Relaxed structures from a DFT study of interstitial H in amorphous In-Ga-Sn oxide (In:Ga:Sn = 4:1:1)

They can include metastable forms and reference structures, such as a clean host or a free molecule. Learned potentials proposed many of the starting structures, and made any amorphous part.

A periodic cell (Ga10HIn40O95Sn10, charge +1), relaxed in HSE06:
156
Lattice="12.6708 0 0 0 12.6708 0 0 0 12.6708" pbc="T T T"
O 10.58 10.494 0.043
O 7.927 6.084 0.087
In 1.593 10.495 0.07
O 2.917 1.602 0.177
In 9.893 7.043 0.224
In 0.548 7.52 0.248
Ga 3.505 3.35 0.291
In 0.121 4.162 0.287
O 7.598 1.321 0.389
O 5.243 6.34 0.35
In 9.559 2.624 0.509
Sn 6.505 4.694 0.67
O 7.573 10.762 0.664
O 4.87 12.554 0.838
In 5.451 10.517 0.954
Ga 1.301 1.243 1.084
O 5.151 3.226 1.104
O 2.109 4.034 1.246
O 1.279 12.108 1.334
O 11.184 3.644 1.446
O 10.308 0.999 1.525
O 8.122 3.742 1.498
O 2.92 7.214 1.524
O 6.506 8.297 1.533
In 8.654 12.427 1.503
O 0.262 5.941 1.591
O 0.513 9.246 1.59
O 3.333 10.188 1.66
In 5.915 1.365 1.848
O 10.05 8.015 2.012
H 3.263 11.112 1.968
In 11.157 9.975 2.068
In 5.114 6.981 2.462
Sn 2.114 5.599 2.555
In 7.818 9.577 2.619
O 6.486 5.321 2.709
O 9.391 10.916 2.743
O 0.776 1.615 2.826
O 6.049 10.649 2.922
O 7.394 0.536 2.987
In 2.178 8.743 2.976
Ga 8.125 4.6 3.136
In 11.55 4.814 3.074
O 3.984 5.248 3.236
In 11.238 1.158 3.355
In 1.429 12.177 3.525
O 9.595 5.55 3.581
O 11.999 11.862 3.611
O 3.55 12.451 3.557
O 0.901 4.603 3.823
O 5.587 2.182 3.862
O 4.307 8.352 3.873
Ga 4.858 3.852 4.073
O 1.867 6.982 4.055
Sn 10.065 7.558 4.076
O 8.133 8.245 4.129
O 11.127 9.261 4.075
O 11.819 6.585 4.163
In 4.572 10.659 4.271
Ga 7.692 1.57 4.433
O 11.551 3.015 4.415
O 2.041 10.271 4.397
O 8.237 3.351 4.452
O 9.57 1.001 4.663
In 1.159 2.772 4.69
O 3.291 3.061 4.968
In 3.896 1.011 5.231
O 1.568 0.782 5.312
In 10.982 10.902 5.277
Sn 0.569 6.156 5.448
In 9.964 3.696 5.681
O 5.459 4.528 5.73
In 4.606 7.74 5.832
O 5.921 9.481 5.871
O 4.628 11.839 6.004
O 9.698 7.52 6.068
O 7.529 1.151 6.244
In 7.799 8.48 6.166
O 11.522 0.066 6.372
O 1.531 4.595 6.368
In 1.46 9.835 6.393
O 11.586 5.072 6.499
O 9.229 11.235 6.51
Sn 9.53 0.593 6.636
O 1.009 7.663 6.631
In 3.609 4.399 6.74
O 6.442 6.949 6.739
O 12.128 9.968 6.707
O 8.627 4.865 6.807
O 3.39 9.201 6.833
Ga 0.551 0.427 6.881
Ga 6.838 5.117 6.858
O 4.349 1.648 7.261
O 10.19 2.38 7.289
O 3.774 6.489 7.294
Sn 4.943 10.431 7.407
O 0.99 2.086 7.562
In 10.09 6.196 7.605
O 1.491 11.716 7.651
In 6.222 0.852 7.806
In 0.167 4.008 7.959
O 8.485 9.02 8.039
O 6.602 11.486 8.158
In 2.167 7.475 8.348
Sn 8.668 10.968 8.521
O 9.049 0.298 8.634
O 6.091 4.924 8.562
In 11.864 9.257 8.586
In 2.838 1.872 8.732
O 3.495 3.935 8.759
O 11.375 7.319 8.802
O 5.446 8.949 8.751
In 5.324 6.852 8.911
O 1.327 9.323 8.92
O 1.065 5.756 8.951
O 3.945 11.186 9.009
O 11.211 4.207 9.249
In 10.25 2.269 9.349
O 6.855 2.001 9.387
O 10.48 10.514 9.44
O 8.997 6.214 9.466
Sn 1.991 11.192 9.597
In 8.218 8.1 9.859
O 1.888 0.53 10.021
O 1.237 3.193 9.964
In 5.414 3.48 9.954
O 3.432 6.746 10.079
O 11.644 0.959 10.154
Sn 2.33 4.897 10.247
O 7.813 10.239 10.29
In 5.618 10.379 10.283
O 4.231 1.784 10.374
In 11.73 6.012 10.378
O 6.508 7.193 10.607
Ga 0.57 1.643 10.697
In 8.576 4.836 10.923
In 7.604 0.911 11.015
O 0.458 11.048 10.982
In 11.155 11.741 11.045
O 5.878 12.276 11.039
O 9.173 2.707 11.073
O 6.728 4.05 11.461
O 3.791 4.331 11.454
O 3.123 11.279 11.46
O 9.15 12.26 11.504
O 0.878 5.531 11.591
Sn 4.094 0.326 11.698
O 11.56 7.648 11.765
O 10.428 5.205 11.905
O 2.003 8.58 11.921
O 8.562 8.453 11.962
O 5.236 9.153 12.005
Ga 8.789 10.388 11.985
In 3.766 7.57 12.058
Ga 6.782 7.628 12.45
O 0.27 2.085 12.464

A periodic cell (Ga10HIn40O95Sn10, charge +1), relaxed in r2SCAN:
156
Lattice="12.6708 0 0 0 12.6708 0 0 0 12.6708" pbc="T T T"
O 2.919 1.664 0.036
O 10.541 10.471 0.044
O 7.945 6.003 0.115
In 1.736 10.383 0.078
In 12.403 4.184 0.152
In 0.588 7.45 0.233
Ga 3.53 3.392 0.283
In 9.886 7.033 0.26
O 7.64 1.264 0.424
O 5.246 6.244 0.393
In 9.484 2.443 0.583
Sn 6.491 4.56 0.719
O 7.508 10.732 0.681
O 4.684 12.457 0.777
In 5.297 10.397 0.959
Ga 1.386 1.687 1.147
O 5.1 3.116 1.206
O 2.006 3.777 1.273
O 2.659 7.026 1.306
O 1.769 12.314 1.293
H 2.757 12.331 1.291
O 10.274 0.791 1.543
O 6.51 8.199 1.538
O 0.498 9.263 1.531
O 3.308 9.891 1.511
O 11.121 3.396 1.604
O 8.139 3.717 1.551
O 0.1 5.806 1.559
In 8.482 12.393 1.666
O 9.936 8.064 2.022
In 11.152 10.015 2.042
In 5.394 1.107 2.207
Sn 1.998 5.485 2.484
In 5.136 6.903 2.478
In 7.804 9.493 2.583
O 0.791 1.617 2.881
O 6.404 5.154 2.851
In 2.236 8.727 2.883
O 6.012 10.617 2.891
O 9.347 10.879 2.861
O 7.165 0.5 3.065
In 11.516 4.738 3.112
O 3.901 5.223 3.114
Ga 8.125 4.553 3.189
In 11.248 1.17 3.322
O 3.758 0.095 3.444
O 12.088 11.829 3.446
In 1.53 12.259 3.496
O 9.57 5.543 3.608
O 4.316 8.263 3.844
O 0.869 4.57 3.868
O 1.813 6.98 3.933
O 5.607 2.265 4.046
Ga 4.931 3.982 4.024
O 11.204 9.232 4.027
O 11.792 6.561 4.141
Sn 10.058 7.567 4.065
O 8.091 8.188 4.147
In 4.516 10.707 4.213
O 2.246 10.374 4.317
Ga 7.627 1.579 4.447
O 11.558 2.964 4.503
O 8.261 3.329 4.521
O 9.507 0.897 4.567
In 1.151 2.795 4.888
O 3.298 3.156 5.004
In 10.947 10.935 5.128
O 1.672 0.729 5.305
In 3.973 1.128 5.3
Sn 0.576 6.207 5.413
In 9.978 3.732 5.733
O 5.454 4.737 5.671
In 4.672 7.751 5.822
O 5.949 9.531 5.835
O 4.572 11.866 5.96
O 9.764 7.63 6.074
O 11.544 0.127 6.184
In 7.842 8.585 6.177
O 7.532 1.156 6.259
In 1.533 9.908 6.337
O 1.523 4.673 6.398
O 11.566 5.105 6.513
O 9.26 11.197 6.505
Sn 9.532 0.581 6.576
O 1.023 7.733 6.587
O 12.195 10.101 6.571
In 3.624 4.463 6.733
Ga 0.547 0.414 6.824
O 8.636 4.931 6.837
Ga 6.848 5.19 6.839
O 6.498 7.031 6.815
O 3.426 9.231 6.789
O 4.42 1.718 7.3
O 10.221 2.36 7.277
O 3.778 6.539 7.293
O 1.005 2.145 7.377
Sn 4.968 10.473 7.378
In 10.087 6.27 7.6
O 1.501 11.777 7.671
In 6.279 0.876 7.878
In 0.141 4.029 7.966
O 8.559 8.999 8.078
O 6.641 11.492 8.141
In 2.148 7.495 8.348
In 11.861 9.305 8.409
O 6.101 4.932 8.527
O 9.082 0.309 8.59
Sn 8.7 10.973 8.562
In 2.831 1.903 8.698
O 11.438 7.367 8.728
O 5.436 8.972 8.749
O 3.494 3.979 8.753
In 5.325 6.875 8.907
O 1.32 9.372 8.851
O 1.028 5.781 8.963
O 3.965 11.257 8.96
In 10.246 2.201 9.349
O 11.218 4.167 9.303
O 6.96 2.061 9.404
O 10.542 10.525 9.408
O 9.218 6.211 9.637
Sn 2.008 11.186 9.605
O 1.257 3.143 9.897
In 5.444 3.512 9.926
In 8.252 8.072 9.896
O 1.978 0.536 10.072
O 11.711 0.905 10.095
O 3.434 6.73 10.055
Sn 2.309 4.896 10.249
O 4.292 1.805 10.275
In 11.693 6.059 10.335
O 7.791 10.197 10.299
In 5.588 10.375 10.3
O 6.572 7.056 10.586
Ga 0.599 1.615 10.724
In 8.624 4.766 11.002
O 5.889 12.297 11.005
In 7.61 0.925 11.061
O 9.232 2.676 11.115
O 0.53 11.103 11.083
In 11.19 11.706 11.066
O 3.224 11.193 11.399
O 9.152 12.202 11.356
O 6.742 3.951 11.503
O 3.807 4.376 11.462
Sn 4.076 0.34 11.585
O 0.854 5.486 11.596
O 1.958 8.52 11.744
O 11.539 7.625 11.785
O 10.546 5.114 12.022
O 8.535 8.431 12.004
O 5.282 9.025 11.966
Ga 8.744 10.405 12.002
In 3.725 7.515 12.065
Ga 6.77 7.551 12.437
O 0.193 2.103 12.458

A periodic cell (Ga10HIn40O95Sn10, charge +1), relaxed in HSE06:
156
Lattice="12.6708 0 0 0 12.6708 0 0 0 12.6708" pbc="T T T"
O 10.538 10.461 0.025
O 2.928 1.653 0.06
In 12.405 4.21 0.141
O 7.951 6.009 0.104
In 1.722 10.391 0.073
In 9.891 7.032 0.231
In 0.585 7.46 0.238
Ga 3.541 3.384 0.284
O 7.694 1.275 0.367
O 5.258 6.247 0.403
In 9.49 2.466 0.566
Sn 6.496 4.563 0.712
O 7.474 10.745 0.659
O 4.718 12.478 0.788
In 5.275 10.414 0.955
Ga 1.385 1.702 1.149
O 5.119 3.115 1.192
O 2.034 3.785 1.285
O 2.681 7.027 1.31
O 1.745 12.315 1.309
H 2.726 12.332 1.3
O 8.139 3.729 1.532
O 6.51 8.205 1.546
O 0.49 9.269 1.527
O 3.292 9.91 1.507
O 10.26 0.841 1.572
O 11.107 3.46 1.569
O 0.129 5.812 1.551
In 8.48 12.413 1.613
O 10.026 7.998 2.009
In 11.113 9.958 2.019
In 5.367 1.11 2.249
Sn 2.011 5.491 2.477
In 5.152 6.889 2.485
In 7.745 9.543 2.601
O 6.413 5.15 2.847
O 9.32 10.873 2.755
O 0.791 1.624 2.88
In 2.247 8.729 2.867
O 5.961 10.632 2.895
O 7.184 0.544 3.023
In 11.517 4.75 3.107
O 3.902 5.22 3.134
Ga 8.132 4.54 3.179
In 11.239 1.156 3.343
O 3.739 0.099 3.471
O 12.093 11.858 3.521
In 1.52 12.268 3.511
O 9.569 5.54 3.601
O 0.87 4.581 3.857
O 1.794 6.99 3.902
O 4.324 8.234 3.85
O 11.132 9.261 4.026
O 5.575 2.255 4.058
Ga 4.913 3.972 4.054
Sn 10.049 7.562 4.055
O 8.11 8.231 4.129
O 11.781 6.558 4.161
In 4.484 10.717 4.228
O 2.242 10.372 4.312
Ga 7.674 1.548 4.446
O 11.554 2.965 4.488
O 8.295 3.299 4.495
O 9.529 0.864 4.602
In 1.153 2.8 4.848
O 3.284 3.152 5.039
In 10.994 10.932 5.18
O 1.659 0.751 5.31
In 3.959 1.127 5.326
Sn 0.586 6.216 5.393
In 9.981 3.718 5.743
O 5.444 4.701 5.705
In 4.677 7.767 5.831
O 5.958 9.528 5.847
O 4.571 11.858 5.965
O 9.727 7.584 6.056
In 7.834 8.557 6.169
O 11.549 0.1 6.274
O 7.543 1.132 6.255
In 1.547 9.9 6.342
O 1.518 4.696 6.383
O 11.557 5.087 6.515
O 9.281 11.191 6.515
Sn 9.54 0.563 6.605
O 1.067 7.716 6.572
O 12.214 10.031 6.577
In 3.603 4.49 6.742
Ga 0.565 0.43 6.847
O 8.627 4.912 6.835
O 6.488 7.017 6.789
O 3.441 9.25 6.767
Ga 6.84 5.183 6.86
O 4.416 1.665 7.326
O 10.19 2.35 7.291
O 3.786 6.557 7.304
O 1.015 2.156 7.402
Sn 4.975 10.47 7.382
In 10.085 6.254 7.589
O 1.494 11.754 7.664
In 6.29 0.864 7.864
In 0.16 4.045 7.953
O 8.536 8.992 8.069
O 6.638 11.487 8.135
In 2.149 7.486 8.351
In 11.883 9.288 8.433
O 9.069 0.283 8.6
O 6.098 4.946 8.552
Sn 8.701 10.954 8.551
In 2.84 1.917 8.716
O 3.501 3.979 8.75
O 11.436 7.352 8.718
O 5.438 8.967 8.744
In 5.314 6.877 8.925
O 1.334 9.361 8.863
O 1.054 5.776 8.96
O 3.96 11.213 8.975
O 11.25 4.171 9.291
O 6.929 2.032 9.409
In 10.275 2.225 9.354
O 10.547 10.51 9.386
O 9.186 6.211 9.61
Sn 2.008 11.196 9.602
O 1.272 3.153 9.905
In 5.449 3.502 9.935
In 8.242 8.07 9.889
O 1.944 0.543 10.027
O 11.694 0.919 10.134
O 3.432 6.73 10.071
O 4.275 1.814 10.313
Sn 2.315 4.894 10.254
In 11.707 6.059 10.325
O 7.797 10.189 10.285
In 5.6 10.363 10.295
O 6.556 7.099 10.594
Ga 0.598 1.627 10.719
In 7.627 0.895 11.029
In 8.624 4.779 10.994
In 11.184 11.686 11.044
O 5.884 12.284 10.999
O 9.24 2.704 11.091
O 0.525 11.095 11.063
O 3.189 11.245 11.411
O 9.157 12.182 11.35
O 6.741 3.988 11.491
O 3.8 4.37 11.463
Sn 4.099 0.344 11.609
O 0.854 5.488 11.582
O 11.554 7.613 11.776
O 1.962 8.522 11.776
O 10.548 5.134 11.986
O 8.536 8.429 11.995
O 5.257 9.046 11.973
Ga 8.735 10.397 12.005
In 3.727 7.524 12.073
Ga 6.777 7.553 12.449
O 0.217 2.14 12.454

A periodic cell (Ga10HIn40O95Sn10, charge +1), relaxed in r2SCAN:
156
Lattice="12.6708 0 0 0 12.6708 0 0 0 12.6708" pbc="T T T"
O 7.93 5.989 0.033
O 2.836 1.589 0.116
In 1.682 10.427 0.071
O 10.554 10.557 0.112
In 12.485 4.131 0.218
In 0.532 7.463 0.221
Ga 3.403 3.343 0.281
O 5.206 6.305 0.302
In 9.863 6.95 0.367
O 7.557 1.163 0.587
In 9.508 2.43 0.604
Sn 6.43 4.631 0.614
O 7.564 10.724 0.737
O 4.789 12.516 0.907
Ga 1.227 1.291 1.046
In 5.308 10.43 1.013
O 5.07 3.171 1.058
O 1.912 3.904 1.178
O 2.579 7.03 1.236
O 3.348 9.735 1.323
O 1.303 12.128 1.266
O 8.043 3.651 1.456
O 6.609 8.094 1.473
O 0.51 9.228 1.542
O 10.214 0.773 1.606
O 11.155 3.296 1.638
O 0.006 5.832 1.583
In 8.521 12.293 1.834
In 5.835 1.352 1.881
O 9.946 8.197 2.005
In 11.259 10.088 2.104
Sn 1.979 5.506 2.437
In 5.183 6.894 2.43
In 7.966 9.319 2.456
O 6.422 5.18 2.75
O 0.81 1.595 2.839
In 2.328 8.681 2.807
O 6.086 10.238 2.906
Ga 8.155 4.601 3.045
O 3.894 5.184 3.012
O 9.392 10.81 3.006
In 11.491 4.708 3.088
O 9.577 5.71 3.082
O 7.053 0.237 3.33
In 11.263 1.158 3.358
In 1.539 12.235 3.399
O 12.053 11.815 3.535
O 5.84 2.389 3.77
O 0.874 4.576 3.84
O 4.248 8.088 3.785
O 3.752 12.455 3.801
O 1.701 6.99 3.862
Ga 4.93 3.981 3.957
Sn 10.091 7.57 4.039
O 8.12 8.126 4.142
O 11.329 9.166 4.059
O 11.656 6.368 4.349
O 1.933 10.273 4.322
In 5.654 11.492 4.343
Ga 7.624 1.704 4.45
O 8.419 3.423 4.409
O 11.586 2.955 4.531
O 9.467 0.945 4.551
H 2.86 10.438 4.583
In 1.169 2.797 4.792
O 3.361 3.106 4.903
In 10.942 10.836 5.203
O 1.58 0.744 5.295
In 3.761 1.093 5.429
Sn 0.632 6.148 5.401
O 5.474 4.693 5.628
In 10.024 3.727 5.799
In 4.68 7.904 5.759
O 6.082 9.724 5.832
O 9.8 7.678 6.062
O 11.494 0.068 6.216
In 7.893 8.621 6.158
O 5.109 12.266 6.209
O 7.543 1.287 6.265
O 1.571 4.594 6.38
O 3.479 9.558 6.436
In 1.41 9.817 6.486
O 9.177 11.179 6.487
Sn 9.501 0.568 6.559
O 11.586 5.05 6.635
O 1.108 7.66 6.582
O 6.471 7.105 6.732
Ga 0.49 0.421 6.848
In 3.69 4.44 6.75
O 8.651 5.023 6.766
Ga 6.848 5.258 6.778
O 12.074 10.003 6.752
O 3.794 6.623 7.248
O 4.32 1.904 7.324
O 10.206 2.332 7.293
Sn 4.986 10.545 7.377
O 0.986 2.09 7.483
In 10.14 6.337 7.58
O 1.47 11.762 7.638
In 6.195 0.866 7.792
In 0.148 3.97 8.021
O 8.539 8.981 8.104
O 6.653 11.488 8.285
O 6.07 4.949 8.45
In 2.135 7.39 8.397
O 9.104 0.282 8.575
Sn 8.684 10.958 8.589
O 5.263 9.008 8.716
In 11.913 9.335 8.686
In 2.809 1.941 8.8
O 3.489 4.032 8.796
O 11.486 7.367 8.798
O 1.435 9.349 8.772
In 5.321 6.903 8.878
O 3.964 11.374 8.917
O 1.021 5.717 8.975
O 6.885 1.987 9.388
In 10.182 2.139 9.365
O 11.233 4.042 9.409
O 10.464 10.487 9.539
O 9.289 6.157 9.638
Sn 2.026 11.22 9.584
In 5.412 3.496 9.884
In 8.396 8.058 9.942
O 1.271 3.152 9.959
O 1.902 0.535 10.074
O 11.669 0.87 10.072
O 3.432 6.748 10.086
Sn 2.306 4.922 10.315
O 7.806 10.178 10.34
In 5.634 10.394 10.272
O 4.265 1.78 10.377
In 11.627 5.982 10.383
O 6.62 7.126 10.498
Ga 0.532 1.625 10.69
O 0.462 10.974 10.916
In 8.651 4.715 11.006
In 7.546 0.905 11.106
In 11.175 11.745 11.121
O 5.872 12.264 11.126
O 9.147 2.577 11.162
O 6.732 3.958 11.423
O 3.19 11.215 11.393
O 9.117 12.242 11.402
O 3.785 4.325 11.479
O 0.798 5.499 11.603
Sn 4.065 0.319 11.718
O 1.858 8.559 11.685
O 11.45 7.572 11.811
O 8.582 8.427 12.035
O 5.326 9.078 11.957
Ga 8.767 10.414 12.025
O 10.518 5.018 12.101
In 3.671 7.686 12.094
O 0.112 2.031 12.435
Ga 6.756 7.579 12.352

A periodic cell (Ga10HIn40O95Sn10, charge +1), relaxed in HSE06:
156
Lattice="12.6708 0 0 0 12.6708 0 0 0 12.6708" pbc="T T T"
O 7.957 6.013 0.017
In 1.702 10.448 0.106
O 10.549 10.531 0.089
O 2.869 1.589 0.152
In 12.537 4.163 0.213
In 0.558 7.49 0.234
Ga 3.432 3.349 0.261
O 5.226 6.306 0.298
In 9.886 7.007 0.276
O 7.579 1.184 0.549
In 9.532 2.462 0.584
Sn 6.473 4.652 0.607
O 7.542 10.727 0.709
O 4.839 12.535 0.909
O 5.113 3.186 1.002
In 5.297 10.435 1.03
Ga 1.247 1.296 1.051
O 1.958 3.935 1.168
O 2.651 7.048 1.266
O 1.286 12.141 1.288
O 8.083 3.675 1.442
O 3.326 9.837 1.41
O 6.599 8.11 1.473
O 10.183 0.837 1.642
O 11.152 3.404 1.574
O 0.072 5.855 1.569
O 0.505 9.23 1.558
In 5.879 1.391 1.845
In 8.514 12.303 1.773
O 9.946 8.103 2.009
In 11.223 10.028 2.089
Sn 2.018 5.518 2.435
In 5.194 6.871 2.427
In 7.955 9.322 2.454
O 6.47 5.216 2.687
O 0.809 1.596 2.837
In 2.364 8.685 2.827
O 6.094 10.259 2.909
O 9.38 10.809 2.889
O 3.915 5.142 3.036
Ga 8.148 4.569 3.064
In 11.518 4.741 3.082
O 7.053 0.24 3.3
O 9.585 5.616 3.349
In 11.23 1.134 3.392
In 1.494 12.226 3.405
O 12.033 11.83 3.572
O 5.831 2.386 3.73
O 0.89 4.582 3.82
O 4.282 8.059 3.788
O 1.767 6.981 3.87
O 3.686 12.397 3.878
Ga 4.855 3.902 4.017
Sn 10.082 7.547 4.072
O 8.146 8.17 4.149
O 11.225 9.199 4.066
O 11.744 6.458 4.269
O 1.924 10.274 4.341
In 5.629 11.502 4.331
O 8.382 3.361 4.406
Ga 7.612 1.656 4.457
O 11.571 2.956 4.485
H 2.841 10.533 4.538
O 9.466 0.915 4.589
In 1.157 2.781 4.714
O 3.333 3.042 4.951
In 10.962 10.858 5.236
O 1.527 0.755 5.307
Sn 0.649 6.174 5.378
In 3.684 1.02 5.507
O 5.436 4.633 5.665
In 9.993 3.709 5.757
In 4.684 7.909 5.76
O 6.081 9.69 5.847
O 9.765 7.592 6.081
In 7.878 8.568 6.167
O 5.104 12.219 6.205
O 11.484 0.066 6.282
O 7.523 1.242 6.27
O 1.561 4.628 6.357
O 3.49 9.528 6.485
In 1.444 9.832 6.505
O 9.2 11.192 6.505
Sn 9.491 0.567 6.587
O 11.562 5.033 6.57
O 1.115 7.668 6.574
O 6.457 7.063 6.709
O 12.109 9.986 6.723
In 3.644 4.481 6.76
O 8.617 4.955 6.782
Ga 6.822 5.22 6.801
Ga 0.481 0.435 6.885
O 10.169 2.341 7.287
O 3.787 6.636 7.253
O 4.291 1.792 7.372
Sn 5.007 10.519 7.389
O 0.972 2.1 7.521
In 10.116 6.253 7.592
O 1.474 11.765 7.652
In 6.187 0.846 7.8
In 0.141 3.992 7.973
O 8.534 8.994 8.088
O 6.653 11.487 8.279
In 2.122 7.4 8.387
O 6.046 4.954 8.478
O 9.097 0.281 8.593
In 11.877 9.285 8.618
Sn 8.685 10.96 8.577
O 5.33 8.996 8.72
In 2.799 1.948 8.829
O 3.483 4.016 8.779
O 11.474 7.324 8.769
O 1.397 9.345 8.791
In 5.301 6.899 8.884
O 3.954 11.289 8.942
O 1.038 5.711 8.951
O 11.225 4.087 9.343
O 6.853 1.967 9.401
In 10.208 2.164 9.356
O 10.488 10.491 9.488
O 9.223 6.177 9.604
Sn 2.016 11.219 9.604
In 5.418 3.49 9.906
In 8.332 8.065 9.907
O 1.263 3.163 9.973
O 1.879 0.538 10.054
O 11.65 0.889 10.116
O 3.415 6.751 10.073
Sn 2.305 4.914 10.292
O 7.811 10.191 10.32
In 5.631 10.39 10.284
O 4.243 1.802 10.422
In 11.666 5.995 10.371
O 6.577 7.161 10.512
Ga 0.531 1.629 10.699
In 8.668 4.74 10.992
O 0.485 11.005 10.959
In 7.569 0.889 11.082
O 9.169 2.605 11.143
In 11.18 11.711 11.094
O 5.872 12.272 11.1
O 6.753 4.004 11.408
O 3.176 11.263 11.417
O 9.133 12.238 11.409
O 3.78 4.34 11.455
O 0.819 5.514 11.58
Sn 4.091 0.327 11.739
O 1.907 8.576 11.745
O 11.509 7.597 11.785
O 10.54 5.079 12.035
O 8.576 8.437 11.994
O 5.292 9.098 11.974
Ga 8.759 10.416 12.013
In 3.695 7.648 12.074
O 0.155 2.064 12.444
Ga 6.762 7.583 12.363

A periodic cell (Ga10HIn40O95Sn10, charge -1), relaxed in r2SCAN:
156
Lattice="12.6708 0 0 0 12.6708 0 0 0 12.6708" pbc="T T T"
O 7.963 5.992 0.098
O 10.562 10.469 0.06
In 12.595 4.168 0.203
In 9.912 7.026 0.249
In 0.56 7.559 0.237
In 1.794 10.533 0.18
O 7.753 1.297 0.314
Ga 3.507 3.344 0.252
O 5.255 6.235 0.36
In 9.542 2.464 0.545
Sn 6.499 4.542 0.686
O 7.508 10.734 0.656
O 4.84 12.515 0.713
In 5.309 10.459 0.989
O 5.1 3.129 1.147
O 2.034 4.018 1.122
Ga 1.586 1.442 1.221
O 1.426 12.253 1.314
O 2.794 7.104 1.389
O 11.13 3.489 1.526
O 8.159 3.719 1.527
O 0.123 5.906 1.546
O 10.227 0.809 1.575
O 6.533 8.156 1.552
O 0.5 9.277 1.59
O 3.35 9.951 1.599
In 8.391 12.444 1.659
O 9.915 8.049 2.025
H 3.044 1.824 2.133
In 11.161 10.086 2.086
In 5.101 1.142 2.288
Sn 2.013 5.545 2.474
In 5.099 6.894 2.45
In 7.834 9.469 2.556
O 6.386 5.136 2.825
O 9.306 10.914 2.816
O 0.664 1.605 2.925
In 2.241 8.742 2.902
O 6.059 10.584 2.919
O 7.034 0.598 2.975
In 11.505 4.752 3.081
Ga 8.1 4.527 3.172
O 3.887 5.236 3.178
In 11.23 1.122 3.332
In 1.518 12.185 3.425
O 12.035 11.767 3.509
O 3.764 12.586 3.549
O 9.547 5.505 3.649
O 0.861 4.577 3.817
O 4.333 8.256 3.871
Ga 4.892 3.964 4.045
O 1.808 6.993 3.956
O 5.531 2.245 4.119
O 11.782 6.571 4.112
Sn 10.031 7.544 4.07
O 11.12 9.232 4.053
O 8.081 8.186 4.16
In 4.545 10.646 4.24
Ga 7.544 1.56 4.429
O 2.212 10.332 4.362
O 11.501 2.989 4.465
O 8.188 3.312 4.519
O 9.452 0.891 4.561
In 1.13 2.741 4.739
O 3.246 3.123 5.006
In 10.946 10.913 5.198
O 1.651 0.678 5.283
In 3.899 1.063 5.334
Sn 0.552 6.199 5.401
In 9.943 3.731 5.691
O 5.432 4.734 5.679
In 4.68 7.708 5.831
O 5.954 9.493 5.858
O 4.583 11.82 6.011
O 9.749 7.567 6.086
O 11.521 0.125 6.217
In 7.852 8.56 6.195
O 7.476 1.12 6.251
O 1.513 4.683 6.37
In 1.532 9.893 6.355
O 11.566 5.103 6.48
O 9.241 11.196 6.517
Sn 9.486 0.587 6.567
O 1.01 7.718 6.586
O 12.185 10.06 6.616
In 3.591 4.429 6.716
Ga 0.549 0.397 6.815
O 8.622 4.899 6.835
Ga 6.837 5.163 6.848
O 6.505 7.007 6.831
O 3.426 9.175 6.831
O 4.385 1.717 7.271
O 10.194 2.365 7.253
O 3.789 6.502 7.307
O 0.994 2.125 7.387
Sn 4.981 10.427 7.404
In 10.097 6.213 7.622
O 1.503 11.743 7.657
In 6.215 0.852 7.891
In 0.163 4.031 7.931
O 8.584 9.003 8.081
O 6.654 11.476 8.148
In 2.168 7.485 8.324
O 6.093 4.914 8.535
In 11.877 9.275 8.464
O 9.117 0.307 8.594
Sn 8.719 10.975 8.586
In 2.798 1.9 8.687
O 3.472 3.964 8.731
O 11.441 7.336 8.745
O 5.471 8.944 8.771
O 1.059 5.767 8.944
In 5.323 6.847 8.93
O 1.333 9.343 8.875
O 3.97 11.206 8.974
O 11.212 4.213 9.225
O 7.007 2.071 9.344
In 10.333 2.205 9.324
O 10.567 10.525 9.422
O 9.157 6.204 9.59
Sn 2.016 11.172 9.622
O 1.246 3.152 9.941
In 5.453 3.477 9.92
In 8.245 8.068 9.895
O 1.942 0.517 10.001
O 4.386 1.69 10.096
O 3.432 6.747 10.081
O 11.753 0.948 10.199
Sn 2.332 4.891 10.249
O 7.803 10.173 10.302
In 5.605 10.357 10.323
In 11.748 6.048 10.352
O 6.561 7.074 10.601
Ga 0.685 1.61 10.846
O 5.96 12.293 10.939
In 7.688 0.926 10.98
In 8.664 4.76 10.988
O 9.293 2.693 11.061
O 0.553 11.075 11.079
In 11.235 11.71 11.091
O 9.186 12.159 11.291
O 3.858 4.303 11.396
O 3.26 11.22 11.401
O 6.778 3.947 11.468
Sn 4.16 0.344 11.553
O 0.886 5.546 11.577
O 11.539 7.669 11.753
O 1.987 8.617 11.839
O 10.584 5.142 11.981
O 8.55 8.424 12.007
O 5.291 9.049 12.004
Ga 8.772 10.402 12.008
In 3.729 7.561 12.087
O 2.872 1.679 12.386
Ga 6.782 7.538 12.451
O 0.308 2.082 12.583
